Relaxed structures: amorphous Sb32Ge25Ga13S30

A learned potential made each cell by melting and quenching, and DFT then relaxed it at 0 K.

A cell of the glass, with its volume free (Ga13Ge24S29Sb31), relaxed in r2SCAN+rVV10:
97
Lattice="13.6381 0 0 0 13.6381 0 0 0 13.6381" pbc="T T T"
S 11.396 10.061 0.106
S 1.489 9.669 0.346
Ga 7.641 5.78 0.373
Ga 13.014 8.589 0.482
Sb 2.309 13.627 0.884
Ge 11.741 5.554 1.006
S 9.629 6.811 0.959
S 5.528 13.599 0.964
Sb 3.356 4.737 1.182
Sb 13.031 13.304 1.302
Ga 7.03 8.934 1.883
S 4.996 10.307 1.853
Sb 5.437 2.221 1.986
S 6.165 6.823 2.024
S 1.137 4.473 2.22
Ga 2.747 9.735 2.326
Sb 9.731 12.619 2.329
Sb 9.848 1.904 2.499
S 12.566 7.465 2.487
Ge 5.385 12.341 2.843
S 2.84 7.596 3.035
Ga 0.834 6.466 3.242
S 2.407 0.996 3.298
S 8.594 9.564 3.398
Ge 0.034 0.95 3.602
Ge 7.476 1.925 3.6
S 1.789 11.142 3.798
Sb 12.617 3.384 3.986
Ga 6.099 6.056 4.268
Ge 3.34 12.71 4.278
Sb 7.576 12.939 4.291
Sb 9.888 5.349 4.37
Ge 7.5 4.132 4.641
Sb 11.526 11.585 4.636
Ge 9.048 7.913 4.93
S 3.992 5.593 5.084
Sb 10.761 1.737 5.543
S 0.705 6.327 5.573
Ge 2.867 7.641 5.588
Sb 12.929 9.209 5.754
S 5.52 10.741 5.822
S 4.505 2.301 5.899
S 7.02 7.476 5.9
Sb 0.941 3.869 6.119
Sb 13.074 13.573 6.062
Sb 9.393 11.386 6.589
Ge 4.178 12.392 6.682
Ge 7.7 3.792 7.016
Ga 4.413 4.283 6.975
Sb 10.46 8.733 7.162
Sb 9.739 5.368 7.431
Ga 6.034 9.135 7.371
Ge 0.247 11.067 7.375
Ge 5.271 0.944 7.546
Sb 7.925 1.168 7.468
Ge 11.098 3.105 7.798
Ge 2.6 11.116 8.107
S 1.795 0.978 8.151
S 4.494 7.745 8.278
Ge 13.143 4.221 8.415
S 6.126 4.648 8.374
S 2.684 4.695 8.368
Sb 10.689 12.528 8.848
S 12.612 6.387 8.907
Sb 6.239 12.09 9.329
Ge 7.407 9.659 9.406
Ge 2.523 2.699 9.47
Ga 3.326 9.241 9.513
Ge 10.695 1.513 9.638
Ge 2.229 12.937 9.647
Sb 12.674 10.621 9.756
Ge 4.755 1.717 9.998
Sb 8.562 4.782 10.337
Sb 8.095 1.83 10.36
S 1.364 8.501 10.454
Sb 8.716 11.598 10.677
Sb 0.433 3.533 10.852
S 9.991 7.992 10.908
Ge 4.469 5.486 10.972
Ga 11.609 6.411 10.978
Ge 12.647 1.292 11.157
Sb 4.352 13.066 11.274
Sb 0.298 12.619 11.426
Ga 6.589 8.61 11.472
S 10.642 4.428 11.649
S 4.411 9.532 11.641
Ge 6.738 6.213 11.799
Ge 5.017 3.249 11.936
Ga 2.556 8.38 12.363
S 2.899 6.128 12.732
S 13.021 6.655 12.862
Sb 2.651 2.514 13.105
Ga 9.803 8.584 13.084
S 7.71 9.624 13.409
Sb 9.107 0.812 13.478
Sb 11.868 1.969 13.62
Sb 7.227 3.118 13.617

A cell of the glass, with its volume free (Ga13Ge26S31Sb33), relaxed in r2SCAN+rVV10:
103
Lattice="14.026 0 0 0 14.026 0 0 0 14.026" pbc="T T T"
Ge 2.773 5.833 0.043
Sb 0.575 9.506 0.02
Ge 9.28 1.778 0.057
Sb 13.754 1.44 0.188
Sb 9.032 5.71 0.365
Sb 11.785 9.835 0.564
Ge 11.888 12.472 1.148
Sb 7.906 13.692 1.057
Ge 2.203 1.337 1.203
Sb 12.684 3.902 1.163
Sb 7.801 9.981 1.421
Sb 6.887 7.214 1.52
Sb 2.071 12.66 1.696
Sb 6.473 3.671 1.854
Sb 3.929 9.134 1.869
Ge 10.509 2.657 2.017
Sb 5.421 11.555 2.254
Ge 13.705 13.755 2.291
Sb 3.66 5.27 2.612
Ge 9.983 13.05 2.565
Sb 8.952 4.568 2.998
Ge 2.292 2.975 3.103
Sb 12.11 8.421 3.08
Sb 6.599 1.09 3.181
Sb 1.329 9.028 3.165
S 9.718 7.756 3.348
Ge 10.633 1.026 3.84
Sb 13.862 3.854 3.81
Ge 13.094 1.256 4.217
Sb 9.259 11.109 4.183
Sb 5.018 8.017 4.303
Sb 2.075 11.541 4.453
S 3.25 1.575 4.606
Sb 2.387 6.9 4.798
Sb 12.073 10.763 4.845
Sb 4.832 10.872 5.03
Sb 8.508 1.596 5.304
S 5.688 4.161 5.432
Ga 10.01 7.134 5.547
S 10.72 4.994 5.596
Sb 7.723 12.889 5.833
S 0.256 0.846 6.208
Ga 4.265 2.673 6.311
S 7.784 7.081 6.407
Ge 11.302 8.955 6.647
S 11.253 13.473 6.642
Ge 0.64 3.234 6.676
S 1.161 9.28 7.163
Ga 6.468 5.274 7.258
S 13.712 6.072 7.44
S 2.864 12.545 7.387
Ga 11.533 5.374 7.626
S 5.544 1.142 7.701
Ge 9.538 12.502 7.716
Ge 13.322 8.243 7.902
S 2.708 3.193 7.951
S 4.75 6.576 8.013
Sb 7.306 9.024 7.963
Ga 12.987 13.991 7.971
Ge 9.804 10.073 8.233
Ga 1.49 11.119 8.456
S 7.64 3.984 8.747
Ga 4.457 13.365 8.74
Ge 13.544 3.127 8.933
S 11.297 3.454 8.888
S 13.396 11.923 8.993
Ga 3.466 5.105 9.077
S 10.344 6.672 9.096
S 6.06 11.857 9.394
S 9.349 13.956 9.372
Ga 6.161 2.486 9.487
S 13.56 1.095 9.817
S 1.965 6.248 10.299
Sb 7.218 7.342 10.308
Ge 12.816 8.331 10.3
S 3.18 0.274 10.406
S 2.298 10.369 10.526
Ga 7.622 13.073 10.494
Ge 0.353 4.727 10.615
Ge 10.347 4.959 10.63
Sb 10.84 10.084 10.682
S 4.762 4.044 10.757
S 6.714 1.098 11.285
Sb 5.464 9.418 11.371
Ge 13.217 12.169 11.389
Ge 0.2 9.921 11.484
Ge 12.673 6.252 11.681
Ga 2.764 12.343 11.662
Ge 9.18 8.415 11.841
S 1.253 3.08 11.934
Ga 4.678 0.463 12.139
S 10.479 1.263 12.244
S 8.561 12.075 12.303
Ge 3.235 3.881 12.515
S 0.905 13.095 12.618
Ge 7.619 10.087 12.813
Ga 11.685 13.518 12.903
S 4.595 12.415 13.009
Sb 7.552 3.6 13.174
Ge 10.895 7.31 13.301
Sb 4.821 7.577 13.574
S 4.056 2.07 13.749
Sb 0.153 6.634 13.999

A cell of the glass, with its volume free (Ga13Ge24S29Sb31), relaxed in r2SCAN+rVV10:
97
Lattice="13.5937 0 0 0 13.5937 0 0 0 13.5937" pbc="T T T"
S 6.301 1.848 0.428
Ge 7.269 11.285 0.471
S 2.951 7.744 0.615
Sb 6.75 8.683 0.657
S 11.594 1.645 1.139
Ga 7.326 3.763 1.062
S 2.158 4.13 1.122
S 6.036 5.578 1.185
Ge 13.373 9.155 1.247
Sb 11.446 12.373 1.767
Ga 2.064 6.205 1.959
S 11.324 9.822 1.951
Ge 3.566 11.113 1.964
Ge 1.594 0.616 2.078
S 7.845 12.381 2.323
Sb 10.942 5.175 2.531
S 13.46 6.845 2.559
Ge 5.239 9.519 2.726
Sb 4.086 13.58 2.73
Ge 1.311 2.953 2.823
Ge 12.457 2.994 2.824
Ge 1.328 10.339 2.794
S 8.834 3.542 2.915
Ga 5.356 5.143 3.271
S 5.028 2.946 3.618
Sb 0.071 12.593 3.648
S 3.37 6.125 3.928
Ge 6.899 10.991 3.911
Ge 6.906 1.702 4.226
Ga 3.959 8.307 4.449
Sb 9.125 9.531 4.355
S 7 6.334 4.529
Sb 9.881 0.445 4.648
S 1.731 9.055 4.679
Ga 0.097 7.224 4.871
Ga 8.285 4.505 4.998
Sb 12.38 1.652 5.187
Sb 11.057 11.486 5.245
Sb 2.406 3.562 5.28
Sb 3.229 12.464 5.266
S 10.343 5.268 5.72
Sb 6.009 12.876 5.652
S 12.041 8.509 5.776
Ge 0.427 5.174 6.237
S 7.208 2.956 6.26
Ge 2.39 1.11 6.508
Ga 6.562 7.364 6.582
S 4.64 8.476 6.599
S 8.553 8.716 6.658
Ge 11.934 3.874 6.844
Ga 10.457 7.327 6.914
Ge 9.238 1.821 7.058
Sb 0.886 10.927 7.483
S 4.198 1.465 8.047
Sb 11.544 11.234 8.091
Sb 6.239 11.544 8.152
Sb 11.802 0.49 8.33
S 3.654 4.91 8.294
Ge 0.837 0.638 8.376
Sb 8.614 13.114 8.422
S 7.133 6.3 8.462
Sb 1.251 5.936 8.685
Ge 1.533 8.575 8.748
S 0.852 2.775 9.187
Ge 10.894 6.728 9.231
Ga 4.285 13.001 9.236
Ge 11.484 4.347 9.393
Ga 3.094 2.951 9.464
S 9.517 3.276 9.575
Ga 5.397 5.462 9.659
Sb 12.674 8.557 9.938
Sb 1.749 12.271 9.895
Sb 7.892 9.253 10.075
S 6.433 3.461 10.35
Ge 9.11 7.021 10.944
Ge 11.389 0.463 11.037
Ga 8.344 4.631 11.003
Sb 8.685 0.558 11.088
S 5.394 0.111 11.205
Sb 2.235 9.001 11.32
Sb 11.768 11.437 11.314
Sb 5.402 9.132 11.621
S 3.204 3.015 11.707
S 5.114 6.44 11.673
Sb 12.913 4.304 11.782
Sb 8.939 11.355 11.974
Ga 5.312 2.377 12.092
Ge 2.766 6.423 12.212
Ge 5.442 11.78 12.462
Sb 13.156 7.489 12.616
Ge 12.74 1.765 12.696
Sb 1.478 0.469 12.933
S 9.022 3.674 13.028
Sb 10.27 7.604 13.231
S 3.36 11.394 13.322
Ge 10.851 5.007 13.424
Sb 13.51 11.719 13.486

A cell of the glass, with its volume free (Ga13Ge26S31Sb33), relaxed in r2SCAN+rVV10:
103
Lattice="13.8903 0 0 0 13.8903 0 0 0 13.8903" pbc="T T T"
Ge 2.76 1.45 0.078
Ge 13.44 6.212 0.102
Ga 10.026 7.283 0.197
Sb 4.983 11.343 0.285
Sb 7.132 2.031 0.355
Sb 0.156 2.215 0.445
Sb 10.296 1.49 0.484
Ge 4.616 2.957 0.735
S 8.512 8.885 0.767
Ga 9.7 10.916 0.83
Sb 0.785 11.617 0.888
Ge 3.04 13.01 1.102
S 8.264 12.504 1.425
S 11.711 6.769 1.628
Sb 1.213 4.755 1.719
Ge 5.203 7.811 2.284
Sb 10.791 3.535 2.438
Sb 13.234 13.684 2.381
S 11.291 10.646 2.518
Sb 2.642 7.453 2.797
Sb 6.706 5.668 2.877
Ge 1.51 9.969 2.948
Ge 1.15 1.623 3.068
Sb 5.455 10.365 3.133
Sb 6.828 1.525 3.199
Sb 4.733 3.564 3.314
Ga 11.786 8.526 3.268
S 3.55 13.444 3.254
Ge 12.926 2.779 3.802
S 9.907 13.597 4.036
Sb 13.622 5.331 4.205
S 9.979 7.565 4.221
S 13.782 8.952 4.251
Sb 8.764 3.277 4.449
Sb 7.912 10.271 4.648
Sb 3.148 11.408 4.609
Ga 11.177 11.826 4.601
S 13.387 12.407 4.66
Ge 10.097 1.252 5.641
Sb 6.126 5.735 5.676
Sb 3.365 6.848 5.653
S 12.255 2.046 5.917
Sb 1.824 4.39 5.891
S 1.765 0.894 5.953
Ge 6.963 8.242 6.15
Ga 13.589 0.151 6.263
S 5.567 13.321 6.256
Ga 10.486 7.172 6.361
S 10.549 10.821 6.514
Ge 2.176 9.187 6.846
S 10.109 4.992 6.939
S 12.595 7.651 7.004
Sb 7.089 11.653 7.151
S 0.5 10.96 7.311
Sb 4.984 9.557 7.438
Ga 12.384 9.853 7.401
S 8.686 7.985 7.729
S 7.717 1.896 7.777
Sb 9.218 13.855 7.836
Ga 5.75 0.841 8.029
Ga 2.37 1.378 8.057
Ge 8.282 5.587 8.102
S 4.284 2.515 8.188
Ge 0.617 4.804 8.401
S 12.793 13.481 8.355
S 2.576 13.11 8.827
Sb 4.891 5.712 8.94
S 11.35 2.843 9.178
Ge 1.734 8.378 9.172
S 0.971 2.685 9.401
Ge 0.456 11.994 9.505
Sb 12.203 5.818 9.615
Ge 2.369 6.031 9.643
Ga 12.949 1.401 9.814
S 12.137 9.988 9.765
Sb 5.576 8.343 9.927
S 5.836 13.191 9.895
Ge 13.469 8.123 10.315
Sb 9.191 2.989 10.392
Ge 7.948 10.404 10.502
Ge 9.436 0.31 10.602
Ga 3.698 13.31 10.784
Ge 3.254 9.299 10.863
Sb 6.074 4.236 11.097
Sb 8.168 6.252 11.229
Ga 10.285 10.119 11.3
Ge 7.615 12.747 11.369
S 13.354 0.255 11.716
S 3.487 1.396 11.814
S 3.217 11.363 11.907
Sb 12.83 4.408 12.103
Sb 2.231 5.433 12.247
S 11.001 8.019 12.172
Ga 11.195 13.767 12.285
Ge 7.243 8.62 12.425
Ge 10.38 3.58 12.725
Sb 13.469 8.701 12.967
S 11.194 11.484 13.029
Ge 4.726 5.083 13.207
Sb 2.656 8.128 13.161
S 8.886 5.331 13.523
Ge 5.26 7.556 13.727
Ge 6.855 13.26 13.682

A cell of the glass, with its volume free (Ga13Ge24S29Sb31), relaxed in r2SCAN+rVV10:
97
Lattice="13.5494 0 0 0 13.5494 0 0 0 13.5494" pbc="T T T"
Sb 12.626 5.466 0.204
Ge 2.26 8.318 0.319
Ge 10.853 7.394 0.393
Sb 5.543 10.878 0.626
Sb 10.821 3.316 0.84
Ge 6.297 4.381 0.917
Sb 1.094 11.987 0.997
S 8.747 6.58 1.072
Sb 4.331 2.47 1.301
S 9.228 0.295 1.65
Sb 13.263 1.96 1.572
Ga 11.114 9.546 1.557
Ge 3.071 10.344 1.568
Ge 7.124 1.291 1.708
S 5.8 8.643 2.393
S 9.085 10.033 2.632
Sb 2.67 0.279 2.733
Sb 3.017 4.655 2.85
Ga 7.956 8.045 2.8
Sb 12.958 6.304 2.925
Ge 13.166 10.19 2.854
Sb 5.521 12.772 2.87
S 11.718 12.027 3.178
Ge 0.5 3.868 3.293
Sb 2.082 7.43 3.312
Sb 7.115 3.421 3.633
Sb 9.953 3.847 3.668
Ge 12.629 0.522 3.79
S 3.089 10.302 3.859
Ga 5.362 10.269 3.959
S 8.13 6.776 4.642
Ga 10.007 11.017 4.618
Sb 10.384 1.377 4.972
Ge 1.194 13.497 4.975
Ge 8.457 12.974 5.146
S 4.146 2.89 5.16
Ge 13.348 9.587 5.32
Sb 6.085 1.214 5.396
Sb 11.138 6.414 5.527
Ge 0.199 3.544 5.711
S 4.712 6.675 5.759
S 6.706 9.927 5.765
Ge 1.351 7.742 5.928
Ga 6.752 7.628 6.228
Sb 10.977 9.22 6.417
Ge 0.651 11.602 6.394
Ge 0.015 5.797 6.65
Ga 4.582 4.524 6.686
S 4.09 12.471 6.67
Ge 11.59 2.852 6.806
Sb 1.771 1.735 6.87
Ga 6.01 11.56 7.315
Sb 3.486 8.477 7.431
S 8.039 12.612 7.44
Sb 11.949 12.394 7.643
S 6.522 4.261 7.807
Sb 10.097 4.858 7.756
Ga 6.727 1.983 7.901
Ge 2.571 11.185 7.947
S 2.794 4.543 8.108
Ge 12.978 1.335 8.18
S 7.392 7.507 8.414
S 8.797 1.813 8.975
Sb 12.563 5.604 9.137
S 13.547 9.224 9.238
Ge 3.399 6.366 9.264
S 9.613 10.296 9.512
S 5.651 10.823 9.48
S 5.138 1.164 9.57
Ga 7.511 9.405 9.6
Ge 9.552 13.003 9.608
Sb 1.685 12.994 9.829
Sb 13.441 3.028 10.238
Sb 12.849 11.4 10.183
Sb 8.968 3.762 10.496
Sb 5.696 5.396 10.486
Ga 5.854 12.829 10.724
S 1.701 6.359 10.771
Ga 1.085 8.541 11.067
Ge 5.041 2.864 11.284
S 7.994 12.616 11.509
S 11.167 0.463 11.699
Ge 11.192 2.749 11.659
S 10.558 7.588 11.662
Ga 9.66 9.714 11.687
S 3.134 9.495 11.773
S 7.45 8.968 11.945
Ge 8.245 6.722 12.139
Ge 2.482 11.751 12.059
Sb 2.683 2.543 12.549
S 4.519 12.793 12.578
Sb 7.323 2.579 12.732
Sb 5.086 6.389 13.136
S 0.131 8.868 13.132
Ga 9.632 13.077 13.148
S 10.746 10.99 13.212
Sb 2.465 5.4 13.546

A cell of the glass, with its volume free (Ga13Ge26S31Sb33), relaxed in r2SCAN+rVV10:
103
Lattice="13.9316 0 0 0 13.9316 0 0 0 13.9316" pbc="T T T"
Ge 13.882 12.31 0.302
Ga 7.785 8.089 0.409
S 9.095 6.259 0.63
S 12.677 6.903 0.648
Sb 4.336 11.661 0.577
S 9.579 9.541 0.926
Ge 2.346 1.54 0.952
Ge 10.155 13.821 0.978
Ge 2.862 4.023 1.052
Sb 5.509 3.968 1.348
S 13.174 10.288 1.271
Ge 6.516 1.503 1.411
S 5.767 8.435 1.36
Ge 0.988 7.049 1.459
Ge 4.394 0.204 1.64
Ga 10.589 7.551 1.705
Sb 11.933 3.351 1.878
Ge 0.381 0.18 1.989
Ge 9.372 11.61 1.971
Ge 11.902 0.787 2.574
Ge 0.878 9.262 2.568
Ge 2.758 10.985 2.637
S 7.241 11.86 2.56
Ge 1.777 5.244 2.933
Ga 6.39 9.809 3.043
Sb 9.496 3.977 3.284
Sb 8.215 1.389 3.457
Sb 6.391 5.441 3.687
S 10.855 7.326 3.884
Sb 13.694 3.938 4.109
S 10.274 11.07 4.131
Sb 1.534 12.867 4.058
S 4.343 10.286 4.208
Sb 3.92 0.508 4.269
Ge 3.755 5.472 4.483
S 7.323 8.574 4.65
Ga 9.483 8.945 4.676
Ge 13.768 8.678 4.803
Sb 6.332 2.834 5.108
Sb 10.729 0.404 5.216
Ga 13.281 6.274 5.355
Ge 12.071 10.468 5.598
Ge 4.681 12.195 5.578
Sb 10.8 3.267 5.833
S 4.226 7.3 5.921
S 1.486 9.458 6.097
S 6.932 11.723 6.198
Ga 2.815 4.148 6.335
S 7.794 6.079 6.357
Sb 13.045 12.944 6.363
S 1.676 2.18 6.569
Ge 8.282 3.897 6.656
S 11.54 6.004 6.809
S 10.249 9.56 6.831
S 1.073 5.677 6.955
Ga 2.26 7.605 7.165
Sb 8.764 13.085 7.247
Ga 5.71 6.145 7.366
S 4.691 4.116 7.644
Sb 2.809 12.094 7.612
Ge 6.291 9.828 7.785
Sb 3.399 0.964 7.919
Sb 6.699 1.071 7.912
Ga 10.984 7.74 8.09
Sb 12.455 3.747 8.748
S 12.95 8.838 8.712
Ge 12.641 13.093 8.98
Ge 4.94 11.489 9.136
Sb 7.767 3.413 9.216
S 5.755 7.127 9.377
S 2.462 7.862 9.399
S 7.957 10.095 9.48
S 10.766 11.965 9.47
S 9.692 6.66 9.585
Sb 10.25 2.145 9.753
Ge 13.195 1.391 9.888
Ge 1.707 1.5 9.908
Ga 7.832 7.808 9.961
Ge 6.274 13.395 9.99
Ge 0.362 7.485 10.124
S 0.167 11.793 10.139
Sb 2.151 4.108 10.286
Ga 12.265 10.402 10.298
Sb 4.881 3.265 10.873
Sb 12.456 5.579 11.058
S 4.535 10.489 11.112
Ge 8.509 13.292 11.29
Ga 6.757 10.321 11.555
S 11.225 9.379 12.002
Sb 5.111 0.69 12.079
S 0.909 8.636 12.074
S 7.054 8.128 12.172
Sb 2.25 0.553 12.346
Sb 12.821 1.253 12.538
Sb 10.615 3.108 12.499
Sb 0.535 4.261 12.641
Sb 6.721 4.461 12.717
Sb 2.044 11.687 12.694
S 7.727 11.857 12.913
Sb 11.557 12.671 12.918
Sb 7.971 1.699 13.01
Sb 2.49 6.239 13.305
Ga 12.938 8.807 13.279
